Relaxed surfaces of LaCr7Ni6O18 (R-3)

Miller indices refer to the conventional cell with roughly a = 12.6 Å, c = 7.0 Å. A slab's termination, or an adsorbate's site, needn't be the most stable one. Unless it was free, the lattice is the bulk crystal's, which may come from another functional.

A (3-1-21) slab (42 Cr, 6 La, 36 Ni and 108 O atoms), relaxed in r2SCAN with the first 74 atoms held:
192
Lattice="11.7282 0 0 -0.9599 15.2823 0 0 0 26.6229" pbc="T T F"
O 9.513 2.164 11.368
Ni 4.964 2.52 11.417
O 9.033 9.805 11.368
Ni 4.484 10.161 11.417
La 0.48 2.833 11.537
La 0 10.474 11.537
Ni 7.724 3.146 11.658
O 3.175 3.502 11.706
Ni 7.244 10.787 11.658
O 2.696 11.143 11.706
O 6.005 4.193 12.079
O 8.593 4.951 12.07
O 5.525 11.834 12.079
O 8.113 12.592 12.07
Ni 4.221 5.187 12.174
Ni 3.741 12.829 12.174
O -0.196 5.602 12.305
O -0.676 13.243 12.305
Cr 6.958 5.926 12.447
Cr 6.478 13.568 12.447
O 2.553 6.383 12.505
O 2.073 14.025 12.505
Ni 9.732 6.584 12.585
O 5.264 6.926 12.588
Ni 9.252 14.225 12.585
O 4.784 14.567 12.588
Cr 0.781 7.316 12.7
Cr 0.301 14.957 12.7
O 7.993 7.599 12.894
O 7.513 15.24 12.894
Cr 4.094 0.299 12.973
O 11.259 0.667 13.004
Cr 3.614 7.94 12.973
O 10.779 8.308 13.004
O 2.337 1.253 13.201
O 1.857 8.894 13.201
Cr 9.516 1.631 13.311
Cr 9.036 9.272 13.311
O 4.967 2.009 13.422
O 4.487 9.65 13.422
O 7.773 2.594 13.619
O 7.293 10.235 13.619
Cr 3.21 2.963 13.65
O 10.559 3.303 13.729
Cr 2.73 10.604 13.65
O 10.079 10.945 13.729
Cr 6.043 3.587 13.923
Cr 5.563 11.228 13.923
O 1.56 3.977 14.034
Ni 8.82 4.319 14.038
O 1.08 11.618 14.034
Ni 8.34 11.96 14.038
O 4.271 4.519 14.118
O 3.791 12.16 14.118
Cr -0.134 4.976 14.176
Cr -0.614 12.617 14.176
O 7.02 5.301 14.318
O 6.54 12.942 14.318
Ni 2.603 5.715 14.449
Ni 2.123 13.356 14.449
O 0.819 6.71 14.544
O 0.339 14.351 14.544
O 9.959 5.952 14.553
O 9.479 13.593 14.553
O 3.649 7.401 14.917
O 3.169 15.042 14.917
Ni 11.308 0.116 14.965
Ni 10.828 7.757 14.965
La 6.824 0.429 15.086
La 6.344 8.07 15.086
Ni 2.34 0.741 15.206
Ni 1.86 8.383 15.206
O 9.519 1.097 15.255
O 9.04 8.739 15.255
O 3.352 4.821 7.946
Ni 1.684 5.743 8.091
Ni 0.849 13.546 8.19
O 8.221 5.999 8.273
La 5.826 5.493 8.471
O -0.276 6.725 8.453
O -0.824 14.462 8.482
O 1.777 15.137 8.503
O 2.221 7.517 8.559
Ni 9.521 7.51 8.589
Ni 10.224 0.203 8.787
O 5.663 0.483 8.755
O 5.232 7.983 8.787
O 8.559 1.184 8.912
O 7.973 8.834 8.92
Cr 1.18 0.861 9.041
Ni 3.932 1.359 9.019
Cr 0.586 8.418 9.009
Ni 3.377 8.941 9.051
O 10.634 9.301 9.077
Cr 6.718 1.985 9.158
Cr 6.203 9.66 9.161
O 11.235 1.816 9.284
O 2.223 2.39 9.326
O 5.013 3.079 9.383
O 1.636 10.046 9.43
O 4.375 10.582 9.418
Cr 9.103 10.28 9.511
Cr 9.588 2.747 9.556
O 7.788 3.625 9.613
O 7.344 11.243 9.602
Cr 3.175 4.047 9.667
O 10.363 4.425 9.892
Cr 2.719 11.601 9.853
O 9.884 12.034 9.914
O 0.965 12.669 9.889
O 1.448 5.048 9.969
Cr 8.616 5.371 10.026
Cr 8.121 12.899 10.194
O 3.642 13.325 10.225
O 4.234 5.769 10.271
Cr -0.309 5.995 10.257
Cr -0.806 13.621 10.313
O 6.921 6.398 10.544
Ni 2.461 6.757 10.484
O 9.657 6.934 10.548
O 6.534 14.032 10.522
Ni 2.014 14.4 10.48
O 9.177 14.526 10.517
Cr 4.779 14.955 10.516
Cr 5.246 7.446 10.679
O 1.16 0.052 10.761
O 0.667 7.712 10.775
Ni 8.469 0.469 10.893
Ni 8.017 8.113 10.869
O 4.129 0.717 10.978
O 6.713 1.469 10.964
O 3.607 8.391 11.03
O 6.231 9.157 10.984
O 3.175 2.545 15.645
O 0.113 9.387 15.639
O 2.737 10.153 15.593
O 0.591 1.792 15.659
Ni 10.563 2.792 15.73
Ni 10.056 10.43 15.753
O 5.677 10.832 15.848
O 6.144 3.21 15.862
Cr 1.098 11.097 15.944
Cr 1.565 3.589 16.107
O 8.895 4.017 16.106
Ni 4.33 4.143 16.142
O -0.19 4.512 16.101
O 8.415 11.61 16.075
Ni 3.883 11.787 16.138
O -0.577 12.146 16.079
Cr 7.15 4.923 16.309
O 2.702 5.219 16.398
Cr 9.951 5.645 16.429
Cr 6.653 12.548 16.366
O 2.11 12.775 16.352
Cr 9.456 13.173 16.597
O 5.379 5.875 16.734
O 8.188 6.51 16.709
O 4.896 13.496 16.654
O 7.709 14.119 16.731
Cr 3.625 6.942 16.77
O 10.728 7.301 17.021
Cr 3.169 14.496 16.956
O 10.284 14.918 17.01
Cr 9.444 0.514 17.067
Cr 8.969 8.263 17.112
O 2.291 0.182 17.24
O 1.969 7.961 17.205
O 4.708 8.498 17.192
O 5.081 0.871 17.297
O 7.797 1.445 17.339
Cr 0.586 1.276 17.465
Cr 0.141 8.884 17.462
O 7.438 9.243 17.546
Ni 3.372 1.902 17.604
Cr 6.124 2.4 17.582
Ni 2.967 9.603 17.572
Cr 5.758 10.126 17.614
O 10.473 2.078 17.71
O 10.099 9.709 17.702
Ni 8.809 3.058 17.836
O 1.112 10.561 17.836
O 1.641 2.779 17.868
Ni 8.551 11.034 18.034
O 4.567 3.407 18.12
O 7.168 4.082 18.141
O 4.123 11.026 18.064
O 6.62 11.819 18.17
La 0.518 13.051 18.152
O 9.852 12.545 18.35
Ni 5.495 4.998 18.433
Ni 4.66 12.801 18.531
O 2.992 13.723 18.676

A (3-1-21) slab (42 Cr, 6 La, 36 Ni and 108 O atoms), relaxed in r2SCAN with the first 74 atoms held:
192
Lattice="11.7282 0 0 -0.9599 15.2823 0 0 0 26.6229" pbc="T T F"
O 9.513 2.164 11.368
Ni 4.964 2.52 11.417
O 9.033 9.805 11.368
Ni 4.484 10.161 11.417
La 0.48 2.833 11.537
La 0 10.474 11.537
Ni 7.724 3.146 11.658
O 3.175 3.502 11.706
Ni 7.244 10.787 11.658
O 2.696 11.143 11.706
O 6.005 4.193 12.079
O 8.593 4.951 12.07
O 5.525 11.834 12.079
O 8.113 12.592 12.07
Ni 4.221 5.187 12.174
Ni 3.741 12.829 12.174
O -0.196 5.602 12.305
O -0.676 13.243 12.305
Cr 6.958 5.926 12.447
Cr 6.478 13.568 12.447
O 2.553 6.383 12.505
O 2.073 14.025 12.505
Ni 9.732 6.584 12.585
O 5.264 6.926 12.588
Ni 9.252 14.225 12.585
O 4.784 14.567 12.588
Cr 0.781 7.316 12.7
Cr 0.301 14.957 12.7
O 7.993 7.599 12.894
O 7.513 15.24 12.894
Cr 4.094 0.299 12.973
O 11.259 0.667 13.004
Cr 3.614 7.94 12.973
O 10.779 8.308 13.004
O 2.337 1.253 13.201
O 1.857 8.894 13.201
Cr 9.516 1.631 13.311
Cr 9.036 9.272 13.311
O 4.967 2.009 13.422
O 4.487 9.65 13.422
O 7.773 2.594 13.619
O 7.293 10.235 13.619
Cr 3.21 2.963 13.65
O 10.559 3.303 13.729
Cr 2.73 10.604 13.65
O 10.079 10.945 13.729
Cr 6.043 3.587 13.923
Cr 5.563 11.228 13.923
O 1.56 3.977 14.034
Ni 8.82 4.319 14.038
O 1.08 11.618 14.034
Ni 8.34 11.96 14.038
O 4.271 4.519 14.118
O 3.791 12.16 14.118
Cr -0.134 4.976 14.176
Cr -0.614 12.617 14.176
O 7.02 5.301 14.318
O 6.54 12.942 14.318
Ni 2.603 5.715 14.449
Ni 2.123 13.356 14.449
O 0.819 6.71 14.544
O 0.339 14.351 14.544
O 9.959 5.952 14.553
O 9.479 13.593 14.553
O 3.649 7.401 14.917
O 3.169 15.042 14.917
Ni 11.308 0.116 14.965
Ni 10.828 7.757 14.965
La 6.824 0.429 15.086
La 6.344 8.07 15.086
Ni 2.34 0.741 15.206
Ni 1.86 8.383 15.206
O 9.519 1.097 15.255
O 9.04 8.739 15.255
Ni 10.225 5.23 7.936
O 3.363 4.803 7.963
Ni 1.715 5.727 8.114
O 8.515 5.95 8.19
O -0.198 6.597 8.399
La 5.575 5.396 8.472
O -0.875 14.507 8.514
O 2.229 7.512 8.553
Ni 9.496 7.652 8.645
O 1.774 15.184 8.626
Ni 10.224 0.179 8.793
O 5.618 0.504 8.774
O 5.205 7.975 8.783
O 8.513 1.169 8.913
O 7.956 8.841 8.929
Cr 1.173 0.739 9.012
Cr 0.611 8.444 8.995
Ni 3.857 1.36 9.075
Ni 3.375 8.957 9.055
O 10.62 9.274 9.05
Cr 6.69 1.971 9.159
Cr 6.16 9.68 9.168
O 11.198 1.82 9.271
O 2.145 2.403 9.423
O 4.976 3.099 9.39
O 1.613 9.999 9.437
O 4.378 10.577 9.425
Cr 9.542 2.685 9.535
Cr 9.087 10.312 9.512
O 7.759 3.648 9.589
O 7.331 11.239 9.613
Cr 3.114 3.992 9.739
O 10.35 4.455 9.763
Cr 2.612 11.649 9.873
O 9.853 12.034 9.881
O 1.435 5.051 9.994
Cr 8.569 5.364 10.072
O 0.926 12.544 10.147
Cr 8.128 12.92 10.192
O 3.621 13.317 10.238
Cr -0.744 13.592 10.23
O 4.207 5.775 10.277
Cr -0.283 6.006 10.321
Ni 1.952 14.344 10.421
O 6.925 6.391 10.487
Ni 2.46 6.77 10.495
O 9.667 6.92 10.538
O 6.514 14.03 10.535
Cr 4.748 14.946 10.526
O 9.163 14.522 10.552
Cr 5.251 7.45 10.672
O 1.128 0.053 10.781
O 0.655 7.7 10.756
Ni 8.463 0.457 10.895
Ni 7.998 8.123 10.881
O 4.12 0.715 11.002
O 6.709 1.483 10.968
O 3.609 8.383 11.028
O 6.23 9.148 10.985
O 3.184 2.546 15.62
O 0.114 9.396 15.638
O 2.735 10.161 15.595
O 0.595 1.779 15.655
Ni 10.569 2.805 15.728
Ni 10.074 10.42 15.742
O 6.176 3.208 15.842
O 5.689 10.844 15.867
Cr 1.093 11.094 15.951
Cr 1.596 3.598 16.097
O 8.909 4.022 16.071
O -0.17 4.514 16.088
O 8.405 11.624 16.085
Ni 3.884 11.773 16.128
O -0.581 12.153 16.136
Ni 4.392 4.2 16.202
Cr 6.627 12.538 16.302
O 2.137 12.768 16.345
Cr 7.088 4.952 16.393
O 2.723 5.226 16.385
Cr 9.944 5.623 16.431
O 5.418 6 16.476
Cr 9.503 13.179 16.55
O 4.909 13.492 16.629
O 8.22 6.51 16.742
Cr 3.732 6.895 16.75
O 7.722 14.088 16.86
Cr 3.23 14.552 16.884
O 10.741 7.305 17.01
O 10.313 14.896 17.034
Cr 9.49 0.577 17.088
Cr 8.985 8.231 17.111
O 2.328 0.163 17.233
O 5.158 0.858 17.2
O 1.966 7.967 17.198
O 4.731 8.545 17.186
O 7.835 1.441 17.352
Cr 0.613 1.29 17.464
Ni 3.447 1.902 17.548
Cr 0.184 8.864 17.455
Cr 6.13 2.522 17.611
O 7.452 9.27 17.572
Ni 2.969 9.586 17.568
Cr 5.733 10.1 17.628
O 10.519 2.093 17.71
O 10.117 9.703 17.694
O 1.686 2.757 17.849
Ni 8.808 3.083 17.83
O 1.139 10.569 17.84
O 4.57 3.359 17.997
Ni 8.576 10.892 17.977
O 7.219 4.036 18.109
O 4.115 11.031 18.07
O 6.542 11.946 18.224
La 0.769 13.148 18.151
O 9.557 12.594 18.433
Ni 4.629 12.817 18.508
Ni 7.847 13.314 18.687
O 2.981 13.741 18.66

A (02-21) slab (28 Cr, 4 La, 24 Ni and 72 O atoms), relaxed in r2SCAN with the first 64 atoms held:
128
Lattice="8.6258 0 0 -0.6526 8.6011 0 0 0 32.3517" pbc="T T F"
O 0.303 6.612 12.106
Ni 4.114 1.045 12.153
O 7.422 4.001 12.277
Cr 2.162 7.119 12.342
O 6.11 1.469 12.55
Ni 0.731 4.662 12.596
O 3.978 7.745 12.785
Cr 7.961 2.169 12.911
O 2.657 5.248 12.909
Cr 5.874 8.237 13.035
O 1.239 2.764 13.217
O 8.394 0.301 13.381
Cr 3.135 3.382 13.502
O 6.503 6.463 13.623
O 5.032 4.001 13.788
Cr -0.256 7.128 13.969
O 3.613 1.517 14.095
Cr 6.935 4.595 14.093
O 1.64 7.62 14.22
Ni 5.54 2.103 14.409
O 0.161 5.295 14.455
O 7.475 2.763 14.728
Cr 3.456 8.246 14.663
O 5.968 0.152 14.898
Ni 2.157 5.719 14.851
O 4.013 6.432 15.331
O 2.662 3.825 15.41
La 1.305 1.408 15.645
Ni 5.991 6.943 15.57
Ni 4.593 4.474 15.721
O 7.921 7.591 15.88
O 6.57 4.985 15.96
O 5.268 2.664 16.392
Ni -0.199 5.698 16.439
O 3.761 0.053 16.563
Cr 7.127 3.171 16.628
O 1.797 6.122 16.836
Ni 5.696 0.713 16.882
O 0.318 3.796 17.071
O 7.623 1.299 17.195
Cr 3.648 6.822 17.197
Cr 2.213 4.289 17.322
O 5.552 7.416 17.503
O 4.081 4.954 17.668
Cr 7.448 8.035 17.788
O 2.842 2.515 17.909
O 1.371 0.052 18.074
Cr 4.71 3.18 18.255
Cr 3.275 0.647 18.379
O 7.926 6.169 18.381
O 6.605 3.672 18.506
O 5.126 1.347 18.741
Ni 1.227 6.755 18.695
Cr -0.204 4.298 18.949
O 3.162 7.416 19.014
Ni 7.122 1.771 19.138
O 1.655 4.805 19.184
O 0.353 2.484 19.617
O 6.975 8.478 19.696
Ni 2.33 2.994 19.856
La 5.618 6.06 19.931
Ni 0.933 0.525 20.007
O 2.91 1.036 20.246
O 4.261 3.643 20.167
O 4.781 1.946 7.825
Ni 8.037 5.157 8.002
O 2.631 7.855 8.032
Cr 6.57 2.239 8.194
O 1.277 5.399 8.199
Ni 4.377 8.575 8.319
O 8.287 3.226 8.441
O 6.933 0.473 8.603
Cr 3.106 6.146 8.657
Cr 1.62 3.635 8.859
O 4.947 6.651 8.975
O 3.448 4.265 9.161
O 2.259 1.866 9.345
Cr 6.766 7.307 9.347
Cr 4.108 2.476 9.571
O 0.062 7.849 9.583
O 7.31 5.468 9.728
Cr 1.952 8.555 9.696
O 6.024 2.963 9.869
Ni 0.644 6.06 10.139
O 4.494 0.656 10.162
Cr 7.782 3.615 10.378
O 2.556 6.683 10.424
Ni 6.458 1.046 10.592
O 1.025 4.112 10.623
O 8.327 1.799 11.027
O 6.341 7.808 11.149
Ni 1.71 2.271 11.282
La 4.697 5.276 11.326
Ni -0.346 8.431 11.445
O 2.276 0.318 11.645
O 3.63 2.956 11.594
Ni 4.756 1.763 20.747
O 0.954 7.309 20.657
O 8.019 4.753 20.868
Cr 2.794 7.807 20.923
O 6.723 2.175 21.122
Ni 1.347 5.38 21.194
Cr -0.1 2.945 21.439
O 4.621 8.442 21.375
O 3.303 5.962 21.527
Cr 7.178 0.339 21.618
O 1.864 3.467 21.759
O 0.411 1.034 21.877
Cr 3.805 4.096 22.137
O 7.143 7.184 22.244
O 5.689 4.663 22.464
Cr 0.392 7.8 22.585
O 4.306 2.201 22.748
O 2.295 8.328 22.81
Cr 7.601 5.312 22.889
Ni 6.254 2.767 23.024
O 0.812 5.991 23.044
Cr 4.821 0.253 23.203
O 8.124 3.427 23.287
O 6.621 0.834 23.468
Ni 2.728 6.378 23.499
La 1.646 2.03 23.723
O 3.397 4.581 23.949
O 4.461 7.249 24.145
Ni 5.145 5.425 24.223
Ni 6.799 7.781 24.204
O 0.633 0.038 24.283
O 6.955 5.89 24.553

A (10-10) slab (42 Cr, 6 La, 36 Ni and 108 O atoms), relaxed in r2SCAN with the first 72 atoms held:
192
Lattice="12.6517 0 0 0 13.7637 0 0 0 26.6723" pbc="T T F"
Ni 2.306 1.167 11.393
Ni 2.306 8.049 11.393
O 2.348 4.631 11.472
O 3.978 6.839 11.548
O 2.348 11.512 11.472
O 3.978 13.721 11.548
Ni 4.019 3.421 11.627
Ni 4.019 10.303 11.627
O 5.677 2.255 11.841
O 5.677 9.137 11.841
O 7.296 4.626 12.027
O 7.296 11.508 12.027
Ni 8.959 3.421 12.193
O 9.048 6.839 12.197
Ni 8.959 10.303 12.193
O 9.048 13.721 12.197
Cr 10.69 5.68 12.309
Cr 10.69 12.562 12.309
Ni 12.325 1.127 12.536
O 10.599 2.225 12.52
Ni 12.325 8.009 12.536
O 10.599 9.107 12.52
O 12.277 4.545 12.611
O 12.277 11.427 12.611
Cr 1.293 3.496 12.696
Cr 1.293 10.378 12.696
O 1.43 0.069 12.879
Cr 3.071 5.79 12.95
O 1.43 6.951 12.879
Cr 3.071 12.672 12.95
O 2.844 2.363 12.977
O 2.844 9.245 12.977
O 4.707 4.626 13.15
O 4.707 11.508 13.15
La 6.326 0 13.336
Cr 6.326 3.441 13.336
La 6.326 6.882 13.336
Cr 6.326 10.323 13.336
O 7.945 2.255 13.522
O 7.945 9.137 13.522
Cr 9.58 1.092 13.723
O 9.808 4.519 13.696
Cr 9.58 7.974 13.723
O 9.808 11.401 13.696
O 11.222 6.813 13.793
O 11.222 13.695 13.793
Cr 11.359 3.386 13.977
Cr 11.359 10.268 13.977
O 0.375 2.337 14.061
Ni 0.327 5.755 14.137
O 0.375 9.218 14.061
Ni 0.327 12.637 14.137
O 2.052 4.657 14.152
O 2.052 11.539 14.152
Cr 1.962 1.202 14.363
Cr 1.962 8.084 14.363
O 3.603 0.043 14.475
Ni 3.693 3.461 14.479
O 3.603 6.924 14.475
Ni 3.693 10.343 14.479
O 5.356 2.255 14.645
O 5.356 9.137 14.645
O 6.974 4.626 14.831
O 6.974 11.508 14.831
Ni 8.632 3.461 15.045
Ni 8.632 10.343 15.045
O 8.674 0.043 15.124
O 8.674 6.924 15.124
O 10.304 2.251 15.2
O 10.304 9.133 15.2
Ni 10.345 5.715 15.28
Ni 10.345 12.597 15.28
O 8.833 2.237 7.865
O 8.833 9.119 7.865
Ni 10.35 0.977 8.095
Ni 10.35 7.859 8.095
O 11.87 6.738 8.327
O 11.87 13.62 8.327
O 0.99 2.077 8.486
O 0.99 8.959 8.486
Ni 2.575 1.06 8.57
Ni 2.575 7.942 8.57
O 2.665 4.447 8.655
O 2.665 11.329 8.655
Cr 4.189 3.363 8.787
O 4.298 6.844 8.833
Cr 4.189 10.245 8.787
O 4.298 13.726 8.833
Ni 6.008 5.728 8.923
Ni 6.008 12.61 8.923
O 5.888 2.267 8.98
O 5.888 9.149 8.98
Cr 7.663 1.31 9.082
Cr 7.663 8.192 9.082
Cr 9.322 3.49 9.235
O 7.659 4.665 9.188
Cr 9.322 10.372 9.235
O 7.659 11.546 9.188
O 9.125 0.12 9.361
O 11.039 2.398 9.376
O 9.125 7.002 9.361
O 11.039 9.279 9.376
Cr 12.608 0.888 9.551
La 0.477 4.088 9.592
Cr 12.608 7.77 9.551
La 0.477 10.97 9.592
O 1.638 6.803 9.863
O 1.638 13.685 9.863
O 3.437 2.183 10.044
Cr 3.269 5.685 10.023
O 3.437 9.065 10.044
Cr 3.269 12.567 10.023
O 4.872 4.499 10.096
O 4.872 11.381 10.096
Cr 5.035 1.081 10.31
Cr 5.035 7.962 10.31
O 6.694 0.075 10.377
O 6.694 6.957 10.377
O 8.383 2.415 10.486
Ni 6.636 3.482 10.476
O 8.383 9.297 10.486
Ni 6.636 10.364 10.476
Cr 8.282 5.792 10.659
Cr 8.282 12.674 10.659
Ni 10.027 1.198 10.83
O 9.859 4.64 10.801
Ni 10.027 8.079 10.83
O 9.859 11.521 10.801
O 11.638 0.051 11.044
O 11.638 6.933 11.044
O 0.692 2.325 11.201
O 0.692 9.207 11.201
O 11.96 4.557 15.471
O 11.96 11.439 15.471
O 1.014 6.831 15.628
O 1.014 13.713 15.628
Ni 2.625 5.684 15.842
Ni 2.625 12.566 15.842
O 2.793 2.242 15.872
O 2.793 9.124 15.872
Cr 4.37 1.09 16.013
Cr 4.37 7.972 16.013
Ni 6.016 3.4 16.197
O 4.269 4.467 16.186
Ni 6.016 10.282 16.197
O 4.269 11.349 16.186
O 5.958 6.807 16.295
O 5.958 13.689 16.295
Cr 7.617 5.801 16.362
Cr 7.617 12.683 16.362
Cr 9.383 1.197 16.649
O 7.78 2.382 16.577
O 9.215 4.698 16.628
Cr 9.383 8.078 16.649
O 7.78 9.264 16.577
O 9.215 11.58 16.628
O 11.014 0.079 16.81
O 11.014 6.96 16.81
La 12.174 2.794 17.08
Cr 0.044 5.994 17.121
La 12.174 9.676 17.08
Cr 0.044 12.876 17.121
O 1.613 4.484 17.296
O 3.526 6.762 17.311
O 1.613 11.366 17.296
O 3.526 13.643 17.311
Cr 3.329 3.392 17.437
Cr 3.329 10.274 17.437
O 4.993 2.217 17.485
O 4.993 9.099 17.485
Cr 4.989 5.572 17.59
Cr 4.989 12.454 17.59
Ni 6.643 1.154 17.75
O 6.764 4.615 17.693
Ni 6.643 8.036 17.75
O 6.764 11.496 17.693
O 8.353 0.038 17.839
O 8.353 6.919 17.839
Cr 8.463 3.519 17.885
Cr 8.463 10.401 17.885
O 9.987 2.435 18.017
O 9.987 9.317 18.017
Ni 10.077 5.822 18.103
Ni 10.077 12.704 18.103
O 11.662 4.805 18.186
O 11.662 11.687 18.186
O 0.782 0.144 18.346
O 0.782 7.025 18.346
Ni 2.302 5.905 18.578
Ni 2.302 12.787 18.578
O 3.819 4.645 18.807
O 3.819 11.527 18.807

A (21-31) slab (42 Cr, 6 La, 36 Ni and 108 O atoms), relaxed in r2SCAN with the first 74 atoms held:
192
Lattice="11.7282 0 0 0.9599 15.2823 0 0 0 26.6384" pbc="T T F"
Ni 11.525 5.844 11.368
Ni 12.005 13.485 11.368
O 5.055 0.695 11.541
Cr 10.476 3.178 11.545
O 4.169 5.66 11.55
O 5.535 8.337 11.541
Cr 10.956 10.819 11.545
O 4.649 13.301 11.55
Ni 9.427 0.511 11.722
Ni 9.907 8.153 11.722
O 3.296 2.935 11.855
O 3.776 10.576 11.855
O 2.116 0.236 12.058
O 2.596 7.877 12.058
O 0.49 2.535 12.326
O 1.581 5.387 12.257
Cr 7.17 7.625 12.307
O 0.97 10.176 12.326
O 2.061 13.028 12.257
Cr 7.65 15.266 12.307
Cr 5.054 2.369 12.656
O 11.575 7.402 12.71
Cr 5.534 10.011 12.656
O 12.055 15.043 12.71
O 10.479 4.785 12.761
O 10.959 12.426 12.761
O 9.433 2.17 12.944
Ni 4.395 7.253 12.866
O 9.913 9.811 12.944
Ni 4.875 14.894 12.866
Cr 2.221 1.885 13.135
Ni 3.3 4.608 13.073
Cr 2.701 9.526 13.135
Ni 3.78 12.249 13.073
O 8.864 7.123 13.183
O 9.344 14.764 13.183
La 7.784 4.38 13.319
La 8.264 12.021 13.319
O 6.703 1.636 13.456
Cr 1.619 6.875 13.504
O 7.183 9.278 13.456
Cr 2.099 14.516 13.504
Ni 0.539 4.152 13.565
Ni 1.019 11.793 13.565
O 6.135 6.589 13.694
O 6.615 14.23 13.694
Ni 11.172 1.506 13.772
Ni 11.652 9.148 13.772
O 3.993 1.358 13.929
O 5.088 3.975 13.878
O 4.472 8.999 13.929
O 5.568 11.616 13.878
Cr 10.514 6.39 13.982
Cr 10.994 14.031 13.982
Cr 8.397 1.134 14.331
O 3.349 6.225 14.313
Cr 8.877 8.775 14.331
O 3.829 13.866 14.313
O 2.258 3.372 14.381
O 2.738 11.014 14.381
O 1.244 0.882 14.581
O 1.724 8.523 14.581
O 0.543 5.824 14.783
O 1.023 13.466 14.783
Ni 5.661 0.607 14.917
Ni 6.14 8.248 14.917
O 10.033 0.423 15.098
O 11.399 3.1 15.089
Cr 5.092 5.582 15.093
O 10.513 8.064 15.098
O 11.879 10.741 15.089
Cr 5.572 13.223 15.093
Ni 4.043 2.916 15.27
Ni 4.523 10.557 15.27
Ni 5.313 3.269 8.041
O 11.019 5.967 8.028
Ni 5.83 11.107 8.011
O 11.52 13.602 8.008
O 8.78 0.577 8.388
Cr 4.237 0.811 8.422
O 9.2 8.191 8.399
O 8.543 13.08 8.623
O 8.096 5.518 8.702
O 6.998 2.918 8.789
O 7.444 10.537 8.772
O 5.876 0.168 8.909
Cr 0.759 5.263 8.904
O 6.438 7.777 8.883
Cr 1.242 12.876 8.936
O 3.851 2.53 8.976
O 5.304 4.973 9.129
Cr 10.828 7.581 9.1
O 5.798 12.67 9.136
Cr 11.344 15.193 9.05
O 4.617 10.187 9.159
Ni 10.261 12.536 9.243
Ni 9.809 4.916 9.289
Cr 7.979 7.159 9.429
O 3.862 15.258 9.438
Ni 8.689 2.161 9.489
O 3.453 7.487 9.536
Ni 9.107 9.793 9.514
Cr 8.612 14.744 9.516
O 2.972 12.36 9.626
O 2.441 4.648 9.672
Cr 7.047 4.488 9.928
O 0.862 6.86 9.879
Cr 7.553 12.095 9.921
O 1.347 14.503 9.883
O 11.534 4.104 10.039
La 2.521 9.414 10.019
Ni 6.374 9.379 10.003
Ni 6.073 1.76 10.11
Ni 5.243 6.764 10.071
O 11.944 11.817 10.065
La 1.547 2.013 10.215
Ni 5.816 14.342 10.228
O 10.542 1.596 10.278
O 10.897 9.237 10.279
Cr 4.159 4.081 10.365
O 9.942 6.584 10.416
Cr 4.666 11.714 10.381
O 10.398 14.241 10.382
O 8.813 3.79 10.7
Cr 2.549 6.338 10.745
O 9.258 11.429 10.73
Cr 3.041 14.004 10.73
O 8.152 8.542 10.838
O 7.7 0.972 10.873
O 7.069 6.124 11.044
O 7.598 13.759 11.055
O 5.902 3.422 11.234
O 6.382 11.057 11.242
O 9.666 5.338 15.405
O 10.145 12.985 15.397
O 8.499 2.636 15.595
O 8.93 10.283 15.583
O 7.416 0.218 15.8
O 7.868 7.787 15.766
Cr 1.291 2.421 15.894
O 6.755 4.969 15.939
Cr 1.759 10.038 15.909
O 7.27 12.613 15.908
O 5.626 2.175 16.222
Cr 11.409 4.678 16.274
O 6.13 9.801 16.257
Cr 11.862 12.328 16.257
La 2.293 6.747 16.423
O 5.026 7.164 16.361
Ni 10.712 9.7 16.41
O 5.63 14.805 16.359
Ni 9.495 6.999 16.528
Ni 10.324 1.996 16.567
O 4.034 4.655 16.599
O 4.583 12.225 16.573
La 2.278 14.628 16.619
Ni 10.153 14.663 16.636
Cr 8.521 4.272 16.71
Cr 8.975 11.947 16.718
O 2.978 1.899 16.76
O 3.452 9.539 16.755
O 1.399 4.111 16.967
O 1.827 11.682 17.012
O 0.387 1.273 17.102
Ni 6.879 6.598 17.149
Cr 7.916 9.298 17.122
Ni 7.421 14.248 17.125
Cr 7.588 1.6 17.209
O 0.937 8.783 17.2
Ni 5.758 3.843 17.35
Ni 6.267 11.506 17.395
Cr 4.74 1.178 17.539
O 10.264 3.786 17.51
O 10.729 11.371 17.502
O 11.911 13.855 17.479
Cr 5.183 8.849 17.588
Cr 3.081 3.497 17.734
O 11.716 6.23 17.662
O 9.692 8.592 17.73
Cr 3.558 11.166 17.703
O 9.13 0.982 17.756
O 8.569 5.842 17.85
O 7.472 3.242 17.936
O 9.084 13.504 17.866
O 7.984 10.961 18.016
O 6.368 0.569 18.239
Cr 11.331 7.948 18.216
O 6.788 8.183 18.25
O 4.548 2.792 18.61
Ni 10.254 5.49 18.597
O 5.008 10.439 18.631
Ni 10.698 12.935 18.627
